Relaxed structures: amorphous Ti59Zr22Bi19 oxide

A learned potential made each cell by melting and quenching, and DFT then relaxed it at 0 K.

A cell of the glass, with its volume free (Bi6O65Ti20Zr8), relaxed in r2SCAN+rVV10:
99
Lattice="10.9369 0 0 0 10.9369 0 0 0 10.9369" pbc="T T T"
O 9.548 3.926 0.084
O 8.384 6.467 0.229
Zr 0.628 10.552 0.337
O 6.079 5.025 0.47
O 3.244 9.555 0.515
O 10.115 0.817 0.557
O 0.965 4.49 0.709
O 2.105 0.941 0.812
O 1.49 7.201 0.777
Ti 10.484 7.439 0.79
O 5.533 1.107 0.881
Zr 2.324 2.996 0.931
Ti 5.331 3.304 0.957
Ti 4.626 6.24 1.104
Bi 8.101 0.725 1.176
O 3.838 4.615 1.537
O 6.168 7.312 1.624
Zr 3.865 0.253 1.742
O 0.461 9.113 1.744
O 8.89 8.379 1.904
O 10.334 6.129 1.984
Ti 7.809 6.782 1.987
Zr 10.231 4.067 2.093
Ti 2.21 8.414 2.144
O 8.62 2.513 2.218
O 3.745 7.26 2.423
O 3.367 2.13 2.536
O 8.171 4.994 2.589
O 0.914 2.949 2.68
O 5.787 3.381 2.888
O 2.815 9.941 3.04
O 7.899 10.578 3.136
O 5.087 10.842 3.473
Ti 7.538 3.195 3.606
O 1.697 7.523 3.665
Ti 8.675 9.02 3.713
O 8.001 7.195 3.981
Ti 2.092 2.479 4.142
O 9.474 3.711 4.263
Ti 4.763 4.071 4.449
Ti 3.489 7.056 4.399
O 2.961 4.181 4.452
O 4.915 5.901 4.508
Ti 6.492 0.063 4.582
O 1.465 0.718 4.562
O 7.084 1.775 4.638
Ti 8.835 5.576 4.624
O 10.252 9.148 4.575
O 10.503 6.123 4.753
O 9.783 0.821 4.851
O 7.102 4.481 4.913
Zr 3.378 10.545 5.024
O 3.646 1.723 5.061
O 4.387 8.51 5.139
O 7.378 9.378 5.214
O 0.83 3.169 5.492
Zr 0.658 7.704 5.513
O 1.744 9.41 5.505
Ti 0.199 10.702 5.579
Ti 10.004 2.399 5.692
O 2.457 6.667 5.885
O 5.333 0.036 6.066
Bi 6.27 7.756 6.052
O 4.987 3.548 6.179
O 8.565 5.842 6.51
O 8.674 2.766 6.796
Bi 1.765 4.627 6.887
O 0.089 1.143 6.973
O 2.902 0.165 7.112
Zr 4.454 1.676 7.052
Bi 7.002 3.999 7.142
O 10.829 9.417 7.139
O 0.108 6.832 7.332
O 2.778 2.768 7.657
Ti 9.526 5.98 8.049
O 10.601 4.364 8.109
O 6.026 8.396 8.103
O 6.127 2.188 8.186
Zr 1.562 1.283 8.266
O 8.967 7.794 8.436
Ti 10.886 8.414 8.601
O 1.84 7.937 8.902
O 8.049 5.069 9.003
O 4.301 0.678 9.167
O 1.97 4.933 9.247
Bi 3.495 9.507 9.241
O 1.511 10.506 9.375
Bi 7.378 8.564 9.69
Ti 5.907 1.287 9.82
O 7.018 10.802 9.774
O 1.026 2.518 9.901
Ti 0.242 4.175 9.911
O 10.817 6.402 9.972
Ti 2.024 6.543 10.07
O 10.348 9.017 10.296
O 3.857 6.787 10.495
O 6.943 2.845 10.749
O 4.069 2.873 10.707
Ti 7.839 4.636 10.707

A cell of the glass, with its volume free (Bi6O63Ti20Zr7), relaxed in r2SCAN+rVV10:
96
Lattice="10.5112 0 0 0 10.5112 0 0 0 10.5112" pbc="T T T"
Zr 4.33 5.321 0.183
Bi 10.066 5.336 0.251
O 7.963 8.274 0.277
O 10.385 2.338 0.503
O 10.272 7.363 0.781
O 2.991 8.871 0.791
O 5.726 9.461 0.822
O 2.538 6.123 0.912
O 4.699 1.54 0.993
Ti 6.499 7.637 0.989
Zr 0.521 0.84 1.618
O 7.333 5.907 1.633
O 7.242 2.232 1.845
O 5.018 4.124 1.765
O 4.825 6.662 1.914
O 9.839 9.57 1.882
Zr 4.167 10.148 1.873
Bi 7.786 0.048 2.238
O 2.507 0.849 2.213
Ti 2.873 7.262 2.219
Ti 5.648 2.442 2.484
Ti 6.059 5.353 2.703
Ti 10.138 7.842 2.653
O 1.053 2.953 2.852
O 6.673 8.264 2.888
O 9.533 1.31 3.014
O 9.967 6.027 3.051
O 1.359 8.144 3.052
Bi 9.441 3.557 3.253
O 5.639 0.693 3.394
O 3.965 8.757 3.381
Ti 2.253 2.042 3.74
O 2.903 6.059 3.704
O 6.572 3.803 3.793
O 3.997 2.675 3.901
O 1.112 0.552 4.245
Ti 5.49 7.994 4.219
O 5.969 6.177 4.414
O 9.198 7.939 4.378
O 8.172 0.047 4.763
O 0.221 4.606 4.876
Ti 9.878 0.828 5.023
Ti 9.835 6.276 5.012
O 9.291 2.642 5.218
Bi 1.85 9.181 5.353
Zr 6.201 0.62 5.532
Ti 6.453 4.656 5.505
O 8.16 5.439 5.46
Ti 2.963 5.954 5.461
O 6.2 9.046 5.474
O 2.185 2.558 5.669
O 4.426 4.647 5.741
O 1.188 7.037 5.689
Ti 4.108 2.779 5.836
O 4.125 7.298 5.866
O 10.27 9.655 5.938
O 4.248 0.879 5.994
O 6.117 2.709 6.183
Ti 0.198 3.513 6.436
Zr 8.395 8.929 6.4
O 0.219 1.52 6.682
O 1.852 5.005 6.854
O 9.568 7.087 6.91
O 7.376 0.163 7.12
Ti 2.105 1.502 7.445
O 9.584 4.455 7.378
O 6.59 4.858 7.435
O 6.969 7.465 7.42
O 1.972 10.192 7.375
Ti 8.205 5.901 7.666
O 3.59 2.872 7.754
Ti 0.949 6.824 7.754
O 2.586 7.6 7.882
Zr 4.871 7.254 7.959
O 1.129 2.896 8.306
Ti 6.435 3.101 8.354
O 8.905 9.215 8.484
Ti 2.406 4.308 8.577
O 3.841 5.568 8.648
O 4.443 9.027 8.662
O 5.628 1.421 8.819
O 8.014 2.95 9.024
O 0.569 8.137 9.015
Bi 9.649 1.544 9.17
O 1.001 5.511 9.163
Zr 2.389 9.28 9.244
Bi 6.701 9.965 9.192
O 2.872 0.912 9.317
O 8.621 5.984 9.364
O 5.451 3.744 9.725
Ti 4.175 2.145 9.835
O 5.585 6.869 9.973
Ti 9.685 8.933 10.137
O 2.996 3.645 10.247
O 0.621 10.264 10.288
O 8.417 0.267 10.489

A cell of the glass, with its volume free (Bi8O66Ti20Zr7), relaxed in r2SCAN+rVV10:
101
Lattice="10.8895 0 0 0 10.8895 0 0 0 10.8895" pbc="T T T"
Bi 9.386 5.385 0.326
O 4.21 9.122 0.257
O 2.451 6.888 0.394
Zr 9.996 1.498 0.452
Ti 0.876 8.106 0.655
O 1.03 0.85 0.9
Bi 3.652 2.964 0.976
O 3.922 0.805 1.117
O 5.781 3.349 1.1
O 10.284 9.331 1.151
O 5.343 6.403 1.25
O 7.975 1.318 1.392
O 9.569 3.316 1.415
Ti 4.021 7.651 1.445
O 8.311 7.889 1.418
Bi 5.799 10.553 1.439
Ti 7.638 3.253 1.706
O 7.594 5.248 1.739
O 1.969 9.377 1.705
O 0.314 7.233 2.322
O 3.535 4.589 2.436
O 5.535 8.592 2.454
O 10.166 0.832 2.647
Ti 0.961 10.852 2.59
Zr 6.839 6.969 2.758
Ti 9.613 8.348 2.756
O 3.187 7.245 3.024
Ti 8.436 0.843 3.255
O 2.187 0.927 3.364
O 7.596 2.866 3.472
O 8.404 9.793 3.536
O 0.244 9.337 3.708
O 6.517 0.457 3.762
O 8.718 7.124 3.77
Ti 1.693 7.951 3.763
Ti 4.25 4.618 4.018
O 5.884 5.63 4.007
O 4.56 2.798 4.138
O 10.809 3.261 4.826
O 6.182 7.982 4.923
O 2.667 9.078 4.901
Ti 6.827 9.732 4.919
O 8.731 1.221 5.045
O 2.698 4.625 5.064
O 1.134 6.831 5.098
Bi 2.184 2.095 5.156
Bi 6.33 2.223 5.158
Bi 10.203 5.37 5.271
O 0.474 0.694 5.522
O 5.199 10.319 5.647
Ti 4.167 8.687 5.79
Ti 6.268 6.212 5.949
Bi 10.21 9.688 5.871
Ti 10.037 2.103 6.008
O 3.998 6.8 5.983
O 5.478 4.504 6.229
O 8.04 5.817 6.244
O 7.902 9.847 6.33
Ti 2.398 5.822 6.387
O 2.746 0.672 6.846
O 0.616 5.04 6.964
O 9.032 3.251 7.073
O 10.151 7.47 7.347
O 9.843 0.472 7.439
O 4.919 2.128 7.372
O 0.707 2.468 7.351
O 6.418 7.196 7.512
O 3.951 9.108 7.547
O 0.85 9.569 7.507
Ti 4.46 0.237 7.662
Ti 1.07 0.614 7.719
O 3.249 4.74 7.695
Ti 4.905 3.831 7.896
Zr 8.39 6.744 8.147
O 6.169 10.514 8.085
O 1.998 6.949 8.192
Zr 8.13 10.749 8.401
Ti 0.143 3.895 8.492
Ti 0.606 8.072 8.533
O 6.568 4.367 8.582
Ti 8.194 3.281 8.804
O 9.494 5.074 8.857
O 8.458 8.735 8.864
O 7.498 1.7 8.957
Bi 5.494 8.532 9.171
O 3.99 0.223 9.346
O 1.463 0.83 9.381
O 9.991 2.669 9.616
Zr 2.887 5.712 9.6
O 4.755 6.454 9.6
O 1.273 4.421 9.766
O 4.278 4.044 9.931
O 1.522 9.043 10.005
O 7.624 6.494 10.089
O 10.462 7.547 10.183
O 9.313 10.778 10.206
O 7.858 3.883 10.607
Zr 6.11 5.115 10.644
Ti 8.794 8.991 10.754
O 7.064 9.634 10.754
Zr 2.594 10.649 10.759

A cell of the glass, with its volume free (Bi6O65Ti20Zr8), relaxed in r2SCAN+rVV10:
99
Lattice="10.7269 0 0 0 10.7269 0 0 0 10.7269" pbc="T T T"
O 7.953 6.468 0.445
O 9.737 8.199 0.493
O 4.74 6.411 0.575
Zr 2.778 10.159 0.611
Ti 8.409 3.721 0.808
O 6.606 4.342 0.942
O 8.188 10.534 0.886
O 2.745 8.067 1.048
O 0.877 5.765 1.115
Ti 6.452 9.629 1.245
Ti 6.316 6.205 1.341
O 0.785 10.034 1.37
O 4.673 10.05 1.386
Bi 5.509 2.557 1.5
Zr 9.806 6.603 1.711
O 7.982 2.345 1.888
O 2.564 0.77 2.177
O 3.931 3.833 2.225
Bi 1.639 4.023 2.238
O 9.114 4.73 2.202
O 6.541 8.091 2.221
Ti 8.49 0.62 2.531
O 10.354 1.553 2.736
Ti 2.227 7.387 2.685
O 6.657 0.101 2.849
Ti 0.885 0.355 2.971
O 0.425 7.515 3.021
O 6.179 5.785 3.141
O 2.726 5.728 3.285
O 9.375 9.974 3.295
O 8.696 6.946 3.525
Bi 4.514 10.672 3.716
O 5.807 2.943 3.755
O 3.082 8.431 3.873
O 0.362 4.549 4.03
Zr 4.649 4.692 4.04
Zr 6.637 7.62 4.336
O 0.863 9.691 4.315
Zr 9.924 8.387 4.529
Bi 8.918 4.992 4.659
O 1.953 1.051 4.789
O 5.262 9.076 4.91
O 3.057 3.854 5.115
O 4.84 6.54 5.151
O 7.988 8.944 5.176
O 7.514 1.284 5.271
O 4.491 1.429 5.546
Ti 6.047 2.379 5.558
Zr 1.36 5.004 5.713
O 10.394 6.47 5.682
Ti 3.698 7.978 5.713
O 7.378 6.357 5.788
O 5.705 4.211 5.911
Ti 2.742 2.236 6.049
Ti 1.007 10.53 5.967
O 2.428 6.696 6.139
O 10.282 0.962 6.229
O 1.112 3.1 6.354
O 10.264 9.245 6.405
Zr 8.438 10.606 6.354
O 2.425 9.23 6.701
O 8.99 3.652 7.133
Zr 5.928 5.997 7.163
O 4.9 7.901 7.23
O 1.925 0.84 7.386
O 6.172 2.183 7.586
Bi 0.591 7.391 7.656
O 3.552 2.832 7.766
O 7.083 10.017 7.771
Bi 10.563 2.361 7.946
O 0.877 5.141 7.873
O 4.596 10.573 7.855
O 8.582 1.214 8.023
Ti 7.603 3.221 8.279
Ti 2.85 10.238 8.315
O 7.024 7.388 8.402
O 6.757 4.756 8.486
Ti 5.846 8.961 8.507
O 4.118 5.733 8.755
Ti 4.988 1.43 8.897
Ti 3.573 4.011 9.133
O 9.763 6.634 9.061
O 9.08 9.404 9.192
O 3.923 8.76 9.493
Ti 8.149 0.382 9.6
O 1.75 6.831 9.63
O 1.398 9.664 9.558
Ti 8.405 7.629 9.7
O 3.32 0.707 9.817
Ti 0.632 5.189 9.805
O 6.221 0.676 9.962
O 7.982 2.601 9.967
O 4.768 3.006 10.048
O 2.038 4.009 10.139
Ti 3.465 7.121 10.107
O 9.979 0.776 10.164
O 6.649 8.842 10.291
O 9.947 4.257 10.41
Ti 10.518 9.812 10.494

A cell of the glass, with its volume free (Bi6O65Ti20Zr8), relaxed in r2SCAN+rVV10:
99
Lattice="10.7203 0 0 0 10.7203 0 0 0 10.7203" pbc="T T T"
O 7.764 3.155 0.033
O 2.8 9.95 0.256
O 6.848 5.578 0.392
O 3.066 2.49 0.554
Ti 3.495 4.331 0.685
Ti 5.747 7.051 0.928
O 4.273 6.027 1.196
O 7.71 7.871 1.184
O 10.234 9.536 1.219
O 9.509 5.744 1.251
O 5.447 1.403 1.402
Zr 9.235 3.703 1.374
Ti 1.136 10.372 1.402
O 4.892 8.692 1.468
Bi 8.186 10.385 1.462
O 8.98 1.681 2.002
O 2.35 4.727 2.245
O 4.781 3.77 2.305
Ti 8.094 6.411 2.261
O 2.037 9.128 2.51
O 0.855 0.777 2.812
O 10.649 3.28 2.779
O 6.174 6.567 2.79
O 7.922 4.419 2.865
Bi 1.123 7.268 2.896
Ti 4.829 2.017 3.025
Zr 4.581 5.428 3.36
Zr 4.211 9.066 3.409
O 4.036 0.311 3.486
Ti 1.584 3.642 3.491
Ti 9.985 1.433 3.582
O 3.208 7.06 3.625
O 8.828 10.557 3.573
O 8.931 7.061 3.707
O 3.099 2.647 3.926
O 6.277 2.208 4.093
O 6.027 9.04 4.159
Ti 7.525 3.726 4.475
O 6.094 4.873 4.769
O 1.393 5.001 4.777
O 8.829 2.323 4.933
O 0.906 7.92 4.925
O 0.743 2.409 5.016
Bi 7.248 10.549 5.071
Bi 2.341 0.791 5.221
O 3.849 5.322 5.36
O 3.358 8.939 5.392
Ti 8.346 7.128 5.461
O 10.384 0.232 5.61
O 8.466 4.906 5.631
Zr 2.559 6.887 5.841
O 8.584 8.928 5.825
Ti 1.532 3.863 6.314
O 4.533 0.414 6.501
Ti 9.802 1.68 6.524
Ti 5.329 5.305 6.5
O 6.838 6.746 6.5
Zr 10.669 8.963 6.52
O 9.753 6.926 6.597
O 2.663 2.448 6.814
O 5.196 3.522 6.855
O 10.594 3.679 7.028
O 4.369 7.213 6.993
Ti 4.312 9.134 6.971
O 8.184 0.874 7.206
O 1.526 10.268 7.182
O 2.14 5.256 7.321
O 6.118 9.181 7.378
Ti 4.504 1.943 7.49
Zr 9.239 5.125 7.517
O 1.596 7.693 7.494
O 10.339 1.615 8.288
Ti 6.534 7.373 8.336
O 8.121 3.625 8.373
O 5.785 5.506 8.412
O 10.308 9.058 8.525
O 3.589 9.25 8.643
Zr 7.093 10.614 8.624
O 5.968 1.733 8.725
O 8.065 6.265 8.886
O 3.536 1.399 9.034
O 10.633 5.794 8.975
Ti 1.616 6.299 8.961
Zr 1.552 9.595 9.084
O 7.681 8.697 9.174
Ti 8.96 2.277 9.442
Bi 1.554 2.403 9.522
Ti 6.725 4.454 9.726
O 5.346 7.665 9.866
O 8.395 0.603 10.025
O 2.461 4.958 10.049
Bi 9.43 7.612 10.074
O 1.479 7.735 10.092
O 5.584 10.548 10.164
O 0.902 0.503 10.34
O 5.087 3.664 10.295
Ti 4.835 1.769 10.426
Ti 4.368 9.274 10.435
O 10.295 3.069 10.46

A cell of the glass, with its volume free (Bi6O63Ti20Zr7), relaxed in r2SCAN+rVV10:
96
Lattice="10.7618 0 0 0 10.7618 0 0 0 10.7618" pbc="T T T"
O 5.024 7.26 0.132
Bi 0.533 8.964 0.087
O 2.093 6.129 0.16
Zr 7.241 3.482 0.446
Bi 0.267 1.752 0.841
O 1.598 10.702 1.1
O 4.335 0.806 1.156
O 9.079 3.118 1.375
O 2.759 8.324 1.536
Bi 6.575 7.952 1.58
O 1.883 2.884 1.739
Ti 6.126 0.235 1.848
O 6.496 2.165 1.834
Ti 3.215 10.136 1.82
O 9.611 5.682 2.006
O 10.217 8.433 1.987
O 7.742 10.105 2.077
O 5.152 9.446 2.231
O 7.173 4.466 2.632
O 10.422 0.944 2.847
Ti 9.078 4.152 2.886
O 5.493 6.675 3.104
Zr 9.431 10.021 3.064
Ti 9.842 7.021 3.182
Ti 1.828 3.36 3.414
O 7.968 7.511 3.394
Ti 6.512 2.775 3.637
O 3.027 10.513 3.565
O 0.015 3.653 3.739
O 6.065 0.769 3.752
O 4.521 2.717 3.948
O 2.901 4.773 4.037
Ti 6.863 6.121 4.036
O 0.565 6.339 4.044
O 8.277 2.654 4.089
Bi 2.641 6.92 4.498
O 10.055 8.664 4.537
O 1.869 1.98 4.609
O 8.891 5.449 4.611
O 8.526 10.651 4.809
Zr 3.747 0.931 4.977
O 6.211 4.375 4.954
Bi 10.261 1.907 5.073
Ti 4.316 4.118 5.276
Ti 6.741 0.099 5.381
O 5.083 9.951 5.509
O 6.451 6.801 5.772
Zr 10.519 5.607 5.958
O 3.98 5.78 6.026
O 6.398 1.656 6.124
Ti 9.241 9.176 6.136
O 1.557 6.542 6.319
O 3.785 2.82 6.368
O 0.084 3.62 6.545
Ti 5.535 8.315 6.466
O 7.282 9.362 6.532
O 10.337 10.513 6.633
O 2.763 0.422 6.71
Ti 7.047 4.854 6.74
O 9.489 7.296 6.676
O 3.656 8.255 6.756
O 8.283 3.53 7.008
O 5.831 3.968 7.576
Ti 3.067 6.384 7.657
Bi 2.169 2.387 7.769
Zr 6.797 2.168 8.132
O 10.096 5.409 8.092
O 7.506 6.033 8.137
Zr 2.941 9.719 8.238
O 8.201 0.661 8.327
O 5.748 8.338 8.262
O 9.112 9.043 8.287
O 5.582 0.337 8.37
Ti 9.795 3.552 8.414
O 2.094 4.982 8.379
Ti 10.098 0.059 8.545
O 10.639 1.832 8.475
O 4.578 6.041 8.634
Ti 9.049 7.138 8.584
O 1.056 10.024 8.756
O 2.4 7.704 8.899
Zr 7.146 9.718 8.963
O 3.147 1.156 9.257
O 8.275 3.135 9.457
Ti 6.126 6.506 9.452
Ti 0.884 5.558 9.698
O 10.359 7.03 9.871
O 7.617 7.821 9.872
O 5.813 2.377 9.991
O 0.121 3.947 9.987
Ti 4.744 0.797 10.063
O 3.715 9.548 10.112
O 9.826 10.5 10.433
O 6.664 5.274 10.67
Ti 3.276 7.604 10.691
O 6.382 10.472 10.717
